Relaxed structures from a DFT study of a free-standing 3.06 nm thick (110) film of Au (Fm-3m); 21 atomic layers

They can include metastable forms, forms that only their symmetry keeps from distorting, and reference structures, such as a clean host or a free molecule. Many lattices were held, and may come from another functional.

A film (21 Au atoms), relaxed in PBEsol:
21
Lattice="2.9184 0 0 0 4.1272 0 0 0 44.2" pbc="T T F"
Au 0 0 7.976
Au 1.459 2.064 9.188
Au 0 0 10.741
Au 1.459 2.064 12.109
Au 0 0 13.558
Au 1.459 2.064 14.974
Au 0 0 16.401
Au 1.459 2.064 17.823
Au 0 0 19.25
Au 1.459 2.064 20.674
Au 0 0 22.1
Au 1.459 2.064 23.526
Au 0 0 24.95
Au 1.459 2.064 26.377
Au 0 0 27.799
Au 1.459 2.064 29.226
Au 0 0 30.642
Au 1.459 2.064 32.091
Au 0 0 33.459
Au 1.459 2.064 35.012
Au 0 0 36.224

A film (21 Au atoms), relaxed in r2SCAN:
21
Lattice="2.9184 0 0 0 4.1272 0 0 0 44.2" pbc="T T F"
Au 0 0 7.621
Au 1.459 2.064 8.876
Au 0 0 10.465
Au 1.459 2.064 11.869
Au 0 0 13.361
Au 1.459 2.064 14.803
Au 0 0 16.271
Au 1.459 2.064 17.727
Au 0 0 19.186
Au 1.459 2.064 20.641
Au 0 0 22.1
Au 1.459 2.064 23.559
Au 0 0 25.014
Au 1.459 2.064 26.473
Au 0 0 27.929
Au 1.459 2.064 29.397
Au 0 0 30.839
Au 1.459 2.064 32.331
Au 0 0 33.735
Au 1.459 2.064 35.324
Au 0 0 36.579
